Relaxed structures: amorphous Ge35S39Se26

A learned potential made each cell by melting and quenching, and DFT then relaxed it at 0 K.

A cell of the glass, with its volume free (Ge35S39Se26), relaxed in r2SCAN+rVV10:
100
Lattice="14.5356 0 0 0 14.5356 0 0 0 14.5356" pbc="T T T"
S 5.375 11.705 0.049
S 2.079 10.957 0.074
Ge 11.53 9.289 0.335
Ge 7.473 1.951 0.396
Ge 5.745 4.35 0.375
S 0.736 6.253 0.414
Ge 2.199 4.583 0.585
Ge 6.123 7.939 1.049
S 5.387 2.288 1.183
Se 12.792 0.62 1.438
Ge 3.893 10.702 1.383
S 7.576 9.554 1.579
S 10.735 11.002 1.562
Ge 10.785 2.862 1.706
Ge 0.059 2.154 1.777
S 4.123 8.512 1.835
S 13.051 8.563 1.802
Se 6.517 5.843 2.075
Se 8.679 2.03 2.415
S 3.084 4.39 2.619
Se 14.472 11.713 2.633
S 1.501 0.53 2.793
Ge 12.44 10.441 2.88
Ge 13.99 13.939 3.105
Se 13.889 3.875 3.21
Se 3.553 11.903 3.417
Se 5.496 13.184 3.435
S 8.768 11.791 4.035
Ge 1.466 4.352 4.177
S 9.174 8.095 4.154
Se 8.378 4.616 4.897
S 13.593 0.297 5.128
Ge 1.223 0.878 5.074
Se 5.987 1.975 5.108
Ge 9.661 10.049 5.107
Ge 6.797 12.019 5.094
S 4.746 5.33 5.162
Se 12.026 10.398 5.156
S 9.668 0.38 5.251
S 1.296 6.222 5.331
Se 5.879 9.898 5.506
S 2.005 2.799 5.739
Ge 9.132 6.595 5.839
S 11.485 3.378 6.023
S 2.511 13.869 5.97
Ge 7.597 0.713 6.203
Ge 6.437 4.118 6.466
Ge 3.227 5.984 6.561
Ge 10.41 1.633 6.909
S 6.889 13.242 6.957
Se 11.191 6.837 7.089
S 7.494 7.044 7.309
S 9.311 10.196 7.296
Ge 7.282 9.274 7.36
Se 13.928 12.117 7.452
S 3.366 8.01 7.561
Ge 11.698 4.668 7.818
Ge 1.416 13.283 7.826
Se 8.372 2 8.051
Se 12.052 0.643 8.304
S 2.902 4.811 8.431
Se 13.985 4.735 8.46
S 2.922 12.054 8.911
Ge 5.354 7.365 9.041
S 1.161 0.37 9.348
Ge 2.278 6.806 9.419
Se 13.269 8.894 9.421
Se 6.202 9.669 9.385
S 10.539 4.015 9.631
Ge 13.319 11.239 9.615
Ge 1.101 9.03 10.006
Se 11.041 11.888 10.005
Ge 11.352 1.952 10.128
Ge 1.936 13.192 10.578
Ge 13.791 4.348 10.781
S 9.538 0.991 11.033
S 3.99 6.983 10.995
Se 13.284 2.152 11.484
S 1.379 4.757 11.505
S 3.802 10.341 11.513
Se 0.15 11.913 11.489
S 12.803 5.931 12.052
S 0.948 8.444 12.342
Ge 10.879 11.454 12.329
Se 3.257 13.938 12.369
Ge 0.351 6.333 12.735
Ge 3.4 8.438 12.837
S 8.707 10.936 12.755
S 12.441 9.983 12.962
Ge 9.994 0.56 13.167
Ge 3.624 11.741 13.177
S 6.576 7.941 13.352
Se 7.553 3.838 13.468
Se 11.635 13.409 13.48
S 3.923 5.037 13.778
Se 7.863 14.377 13.939
S 10.837 2.467 13.978
Ge 8.348 9.135 14.053
Se 1.132 2.584 14.304
S 10.065 7.726 14.292

A cell of the glass, with its volume free (Ge35S39Se26), relaxed in r2SCAN+rVV10:
100
Lattice="14.2173 0 0 0 14.2173 0 0 0 14.2173" pbc="T T T"
S 12.962 6.589 0.056
Ge 10.459 9.902 0.233
Se 4.126 0.673 0.324
Se 6.785 3.482 0.35
Se 4.252 9.37 0.56
S 11.754 3.16 0.835
Se 10.002 12.176 0.758
S 13.456 0.234 0.998
Ge 2.797 7.542 1.163
Se 0.954 3.665 1.354
S 1.877 11.989 1.439
Ge 5.854 1.716 1.571
Se 7.774 0.344 1.93
Se 4.058 5.666 1.892
S 9.864 5.751 1.884
Ge 13.41 2.203 2.019
Ge 11.923 6.581 1.993
Ge 6.702 12.459 1.986
Ge 3.382 13.527 2.099
Ge 9.087 7.827 2.166
Se 11.316 9.006 2.347
Ge 0.506 13.379 2.477
Se 1.269 8.057 2.877
S 8.018 10.972 3.057
S 4.941 12.503 3.313
S 2.032 0.466 3.465
S 4.872 2.232 3.517
S 10.35 0.086 3.749
Ge 0.951 5.728 3.787
S 12.791 5.808 3.821
S 4.732 8.774 3.865
S 13.37 12.326 3.89
Se 8.487 3.439 3.982
Se 8.166 7.681 4.337
Ge 6.776 9.595 4.294
Se 13.422 2.046 4.399
Ge 12.342 14.145 4.703
Ge 6.543 2.513 4.984
Ge 9.378 1.575 5.122
Se 2.434 11.209 5.317
Ge 4.161 9.673 5.816
S 7.48 0.676 5.889
S 6.192 10.628 6.251
Se 5.328 3.865 6.448
S 10.481 5.931 6.394
Se 0.238 5.63 6.573
Se 10.733 2.624 6.765
S 12.069 13.299 6.76
S 12.516 8.764 6.852
S 1.021 13.96 7
S 7.171 7.322 7.122
S 9.241 10.466 7.052
Ge 2.741 12.583 7.181
Ge 12.443 6.57 7.341
Se 3.725 7.881 7.285
Se 4.805 13.641 7.443
Ge 11.393 0.764 8.014
Ge 8.976 6.408 7.976
Ge 10.843 9.455 8.153
Ge 7.505 9.405 8.282
Ge 6.161 3.929 8.69
S 2.055 11.092 8.83
Ge 0.858 0.653 9.027
S 13.171 1.871 9.109
Ge 0.723 5.694 9.159
Se 9.63 13.924 9.159
Se 8.417 4.509 9.284
S 4.456 5.153 9.288
Ge 2.846 8.837 9.262
Ge 4.339 0.696 9.435
Se 2.552 2.257 9.368
S 12.604 5.969 9.455
S 9.762 7.956 9.468
Se 12.241 10.849 9.489
S 0.905 8.064 9.796
Se 6.342 1.817 9.87
S 0.542 13.499 10.749
S 4.448 9.085 10.819
Ge 2.371 12.248 10.796
S 4.267 13.347 11.093
Ge 10.072 0.453 11.351
Ge 3.608 5.718 11.432
S 10.708 2.543 11.483
S 8.861 11 11.504
Ge 11.089 11.31 11.463
Ge 12.937 1.972 11.817
S 13.695 4.205 11.967
S 11.698 13.349 12.178
S 1.71 10.888 12.384
S 8.189 0.257 12.527
S 5.554 6.353 12.647
Ge 3.168 9.19 12.684
S 3.356 3.768 12.781
S 11.997 9.789 12.868
Se 1.721 7.403 13.225
Ge 8.39 12.384 13.217
Ge 4.854 4.791 14.011
Se 6.252 11.754 13.967
Ge 13.399 4.4 14.123
Se 8.493 8.613 14.206

A cell of the glass, with its volume free (Ge35S39Se26), relaxed in r2SCAN+rVV10:
100
Lattice="14.2077 0 0 0 14.2077 0 0 0 14.2077" pbc="T T T"
S 3.468 1.749 0.024
Ge 6.285 5.653 0.072
Se 6.893 3.395 0.304
Ge 13.249 6.342 0.353
S 12.791 10.525 0.384
S 6.261 11.507 0.55
Se 0.752 7.87 0.973
S 13.576 2.069 1.1
Ge 11.792 3.327 1.316
Se 9.737 12.736 1.538
S 8.956 5.459 1.924
Se 5.521 6.813 1.977
Se 6.772 0.577 2.124
Ge 0.77 3.74 2.111
S 8.646 9.12 2.08
S 12.759 5.206 2.252
Se 3.3 12.453 2.256
Ge 5.702 12.677 2.356
Ge 7.723 7.186 2.717
Se 10.348 2.172 2.807
Ge 9.157 4.033 3.653
Se 1.75 6.378 3.814
Ge 3.06 11.05 4.139
S 11.59 8.788 4.167
S 4.217 9.132 4.23
Ge 9.384 9.139 4.2
S 6.387 11.707 4.249
S 0.72 2.904 4.292
S 1.017 10.078 4.332
Ge 6.938 1.279 4.407
S 7.14 3.528 4.476
S 12.593 12.44 4.596
Se 10.692 5.263 4.949
Se 7.833 7.535 5.035
Ge 2.299 8.317 5.047
S 4.894 0.843 5.198
Ge 1.53 4.642 5.411
Ge 11.588 10.66 5.421
S 9.363 10.918 5.527
S 8.552 0.293 5.567
Ge 5.276 12.93 5.782
Se 4.883 6.095 6.077
S 3.222 12.135 6.072
Ge 14.127 11.957 6.273
Se 3.596 4.233 6.605
S 14.167 5.359 6.849
Ge 9.985 5.081 7.171
S 2.176 8.269 7.283
S 12.75 10.378 7.27
Se 5.915 9.544 7.405
Ge 4.361 7.86 7.622
Ge 7.621 0.294 7.658
S 11.349 6.77 7.785
S 6.236 12.746 7.763
S 1.251 2.277 7.938
Se 10.173 2.844 7.881
Se 7.796 5.526 7.945
S 6.401 2.126 7.976
Ge 0.501 4.261 8.696
Ge 8.062 3.338 8.855
S 2.237 13.383 8.911
S 9.162 14.177 9.186
Se 12.849 0.088 9.379
Ge 7.027 8.655 9.507
Ge 0.896 0.814 9.56
Ge 11.934 6.082 9.802
Se 12.754 3.862 9.931
S 4.815 7.37 9.88
S 2.598 10.203 9.931
Se 2.225 5.231 10.057
S 13.482 7.599 10.338
S 9.996 6.303 10.825
Ge 2.541 12.246 10.786
S 12.53 10.741 10.885
Ge 4.332 9.319 11.051
S 6.229 10.336 11.085
S 4.9 2.277 11.195
Se 8.024 3.226 11.173
Ge 12.905 12.909 11.282
Ge 9.162 0.978 11.399
Ge 0.773 6.424 11.505
S 1.229 1.466 11.651
S 4.209 13.082 11.953
Ge 3.386 0.976 12.14
Se 0.814 12.509 12.495
Ge 13.889 10.278 12.632
Se 9.348 10.946 12.638
S 7.413 0.096 12.846
Ge 1.374 8.373 12.945
Se 14.156 4.809 13.019
Ge 10.068 5.923 13.024
S 4.372 5.346 13.12
Se 11.816 13.891 13.082
Ge 4.916 3.179 13.248
Se 7.903 7.026 13.192
Se 3.608 9.07 13.295
Se 10.605 3.639 13.427
S 11.427 7.458 13.958
Ge 11.055 11.827 14.015
Ge 8.109 12.532 13.956

A cell of the glass, with its volume free (Ge35S39Se26), relaxed in r2SCAN+rVV10:
100
Lattice="14.3597 0 0 0 14.3597 0 0 0 14.3597" pbc="T T T"
Se 11.735 9.603 0.249
Se 0.821 8.207 0.273
Ge 10.668 3.917 0.368
Se 2.752 1.94 0.475
S 7.848 12.053 0.504
Ge 14 10.213 0.574
S 6.26 2.813 0.666
S 12.092 2.336 1.069
S 8.94 0.767 1.414
Ge 6.742 10.323 1.535
S 0.469 4.782 1.688
Ge 4.594 2.126 1.941
S 9.176 4.54 1.903
Ge 7.975 2.649 2.083
Ge 1.858 3.15 2.307
S 8.559 9.475 2.52
Ge 13.325 3.405 2.611
Se 4.857 10.952 2.65
Se 11.014 12.213 2.671
S 4.912 0.093 2.793
Se 0.079 10.985 2.833
Ge 13.246 13.364 2.798
Se 13.055 7.475 3.103
Ge 9.762 14.069 3.225
S 3.749 3.637 3.378
S 2.64 7.96 3.431
S 0.396 1.957 3.518
S 5.84 7.334 3.632
S 12.043 4.25 4.225
Ge 7.708 8.282 4.201
S 10.986 1.188 4.342
Se 7.265 2.704 4.322
Ge 6.426 0.483 4.386
Ge 4.499 9.132 4.441
Ge 13.341 9.399 4.397
Se 7.984 13.092 4.443
Se 9.373 6.715 4.816
Ge 13.244 5.979 4.929
S 13.775 13.24 5.141
S 11.399 10.009 5.312
Ge 1.813 7.548 5.392
S 0.975 5.456 5.465
S 7.421 9.835 5.841
Ge 12.051 14.318 5.899
S 0.383 9.169 6.091
Ge 10.733 8.037 6.213
S 5.262 0.393 6.299
S 12.315 6.602 6.853
S 10.743 12.944 7.082
Se 4.341 4.013 7.345
S 6.801 6.446 7.278
Se 3.136 7.989 7.349
S 8.567 1.571 7.431
Se 12.245 1.678 7.576
Ge 7.53 8.532 7.64
Ge 6.879 0.194 7.816
Ge 4.662 6.288 7.934
S 7.682 12.451 8.008
Ge 10.332 0.436 8.26
Se 9.788 8.52 8.336
Se 2.449 1.065 8.546
S 1 4.342 8.969
Se 3.948 12.051 9.018
Ge 2.967 3.314 9.147
Ge 6.21 11.599 9.406
Se 6.338 9.268 9.59
S 6.024 0.888 9.764
Ge 4.028 14.256 9.883
S 7.398 4.098 10.099
S 4.434 6.587 10.133
Ge 14.184 0.687 10.223
S 0.964 12.923 10.273
Se 9.93 0.024 10.523
Se 12.232 4.272 10.651
Se 12.342 11.278 10.921
Ge 5.474 4.821 10.989
Ge 0.209 4.071 11.058
S 1.353 9.42 11.086
S 3.879 3.26 11.195
Ge 12.094 13.855 11.418
S 12.669 7.865 11.451
Ge 0.302 11.326 11.624
Se 6.719 12.585 11.623
S 9.522 6.632 11.705
S 9.395 10.199 11.922
S 0.622 2.118 12
Ge 8.298 4.805 12.029
Ge 11.617 6.009 12.117
S 3.515 14.26 12.079
Ge 0.349 7.797 12.332
Se 1.339 5.645 12.458
Se 9.498 2.944 12.897
Ge 7.598 10.831 13.046
Ge 11.09 11.187 13
Se 6.301 5.553 13.064
Ge 4.803 12.887 13.262
Se 11.128 13.422 13.643
Se 6.166 9.174 13.814
S 0.421 11.967 13.778
S 11.874 5.763 14.32

A cell of the glass, with its volume free (Ge35S39Se26), relaxed in r2SCAN+rVV10:
100
Lattice="13.9294 0 0 0 13.9294 0 0 0 13.9294" pbc="T T T"
S 8.587 11.404 0.095
S 2.98 13.48 0.137
S 6.733 8.227 0.204
Ge 5.079 12.72 0.361
S 13.626 11.945 0.561
Ge 10.379 2.406 0.944
Ge 8.745 7.732 0.884
Ge 6.808 2.024 0.978
Ge 12.872 0.027 1.092
S 8.633 5.493 1.075
S 0.584 1.567 1.153
Ge 1.753 12.111 1.369
S 2.369 9.996 1.6
Ge 3.505 6.353 1.886
S 3.66 4.168 2.011
S 8.196 0.856 2.508
S 13.081 4.245 2.498
Se 5.61 11.925 2.522
S 12.302 7.834 2.577
S 1.676 7.247 2.837
Se 8.963 8.932 2.901
Ge 5.778 3.621 2.955
Se 5.086 7.702 3.024
Se 12.056 0.068 3.334
S 4.732 1.518 3.348
Ge 13.689 6.24 3.261
Ge 6.395 0.04 3.522
S 1.886 12.97 3.465
Ge 10.603 7.641 4.003
S 10.072 5.487 4.242
Ge 13.812 12.824 4.399
Se 1.468 2.472 4.564
Ge 13.372 3.668 4.636
S 13.267 10.702 4.735
Se 9.57 11.978 4.777
Ge 4.432 7.334 5.263
S 13.679 5.733 5.437
Se 11.617 2.373 5.684
Se 4.772 5.016 5.706
Ge 11.266 10.699 5.79
Se 6.376 13.554 5.866
S 10.985 8.483 6.03
Se 2.368 8.043 6.249
S 5.747 8.874 6.261
Ge 9.467 5.32 6.398
Se 3.427 11.834 6.517
Se 8.081 3.432 6.657
Ge 1.356 1.865 6.818
Ge 8.399 12.639 6.768
Se 0.037 13.649 6.797
S 8.022 6.904 6.992
S 3.505 1.581 7.225
Ge 3.864 9.599 7.201
Ge 6.576 5.189 7.277
Ge 12.044 3.409 7.757
S 11.24 5.494 7.79
S 11.629 11.464 7.837
S 8.035 10.767 8.002
Ge 1.656 12.127 8.004
S 9.207 0.254 8.079
S 0.374 3.406 8.127
Se 0.545 10.106 8.621
Ge 9.972 10.665 9.153
Ge 3.875 0.79 9.335
Se 5.464 5.618 9.34
Se 5.66 13.252 9.278
S 4.258 9.604 9.404
Se 10.952 2.308 9.563
Se 10.804 8.466 9.61
S 7.415 2.662 9.876
Se 1.947 13.414 9.952
Ge 2.187 9.28 10.149
Ge 7.802 0.307 10.175
Se 2.153 6.924 10.26
S 12.934 5.54 10.51
Ge 5.641 3.617 10.633
S 3.713 2.466 10.819
S 7.544 9.173 10.945
S 10.003 11.966 10.907
Se 9.067 5.509 11.023
Ge 12.292 3.472 11.117
Ge 9.296 7.859 11.305
S 13.886 1.952 11.464
Ge 0.616 6.231 11.941
S 1.885 10.413 12.033
Se 5.073 11.02 12.634
S 5.772 4.505 12.759
Ge 7.98 4.741 12.984
Ge 7.181 10.099 12.969
Ge 10.65 11.057 13.005
S 8.614 2.564 13.266
Se 1.742 4.643 13.346
S 13.826 7.842 13.335
S 10.345 8.287 13.267
S 6.21 0.431 13.354
Ge 0.121 2.939 13.427
Se 11.837 4.048 13.427
Se 3.619 7.206 13.534
Se 11.056 0.342 13.621
Ge 1.91 8.86 13.639

A cell of the glass, with its volume free (Ge35S39Se26), relaxed in r2SCAN+rVV10:
100
Lattice="13.9894 0 0 0 13.9894 0 0 0 13.9894" pbc="T T T"
S 5.978 5.042 0.056
Se 3.333 10.488 0.129
S 0.94 2.217 0.46
S 9.659 4.625 0.72
S 11.198 8.065 0.724
Ge 6.758 7.003 0.826
Se 7.174 11.689 0.756
S 13.627 10.587 0.94
Ge 7.539 3.817 0.968
S 4.993 8.223 1.184
S 2.942 4.949 1.572
Se 12.915 4.69 2.038
Ge 0.736 0.771 2.147
Ge 1.124 3.779 2.1
S 2.109 13.037 2.141
S 12.584 0.079 2.161
Se 10.296 11.211 2.397
Ge 12.537 11.864 2.437
Se 8.096 7.322 2.69
S 2.058 8.365 2.907
Ge 5.744 12.016 2.918
S 5.344 0.397 2.965
Se 9.264 0.944 3.072
Se 6.946 3.747 3.27
Ge 3.137 6.407 3.289
Ge 5.957 8.603 3.378
Ge 7.049 1.442 3.774
Se 1.225 2.267 3.921
Ge 9.366 12.748 3.973
Ge 12.4 5.494 4.2
S 5.038 6.565 4.307
S 13.572 11.066 4.274
S 12.669 7.682 4.476
S 7.472 11.817 4.528
Se 10.139 4.77 4.602
Ge 0.896 7.688 4.675
S 1.703 5.611 4.847
Ge 11.599 2.568 5.076
S 10.379 9.675 5.456
Ge 11.973 11.192 5.843
Se 10.796 13.21 5.879
S 7.368 1.457 6.04
S 13.093 4.359 6.025
Se 2.153 12.465 5.984
Se 7.865 7.869 6.114
S 3.718 1.866 6.188
S 1.67 8.514 6.601
Se 0.025 1.121 6.919
Ge 10.947 4.943 7.085
Ge 1.217 10.615 7.144
Ge 5.553 1.086 7.243
Se 10.445 2.383 7.445
Ge 9.371 9.217 7.38
S 7.22 4.738 7.537
S 5.389 12.88 7.645
Ge 2.131 1.956 7.782
Ge 6.656 6.887 7.818
S 13.07 10.933 7.759
S 4.465 7.214 7.976
Ge 3.215 12.745 8.1
S 2.122 4.141 8.156
Se 8.127 11.059 8.271
Ge 12.499 1.865 8.58
S 10.511 8.328 9.013
Se 2.511 10.743 9.144
S 6.097 1.702 9.345
Ge 6.692 3.835 9.506
Se 2.603 0.545 9.584
S 12.693 3.764 9.745
Ge 0.789 4.537 9.881
S 0.536 6.771 9.927
Se 12.473 13.859 9.859
S 7.152 7.531 9.979
Ge 10.773 10.526 10.003
Ge 4.914 6.848 10.144
Ge 7.546 10.099 10.372
S 4.928 4.677 10.587
Se 8.667 4.119 10.811
Se 8.708 0.17 10.919
Se 5.513 11.029 11.033
Se 12.95 9.725 11.436
Ge 10.951 0.193 11.644
S 9.2 10.224 11.744
Se 11.315 6.237 11.777
Se 3.646 7.984 11.765
Ge 1.676 6.633 11.859
Se 1.802 4.27 12.009
Ge 8.814 2.184 12.177
Se 0.741 13.186 12.4
S 10.993 2.129 12.746
Ge 12.558 7.842 12.967
Ge 13.107 11.589 13.012
S 7.981 7.637 13.05
S 11.082 12.47 13.102
S 4.286 13.687 13.134
Ge 5.313 11.669 13.398
Ge 9.835 6.599 13.628
S 0.653 7.424 13.68
S 7.433 1.849 13.89
Ge 2.479 12.656 13.942
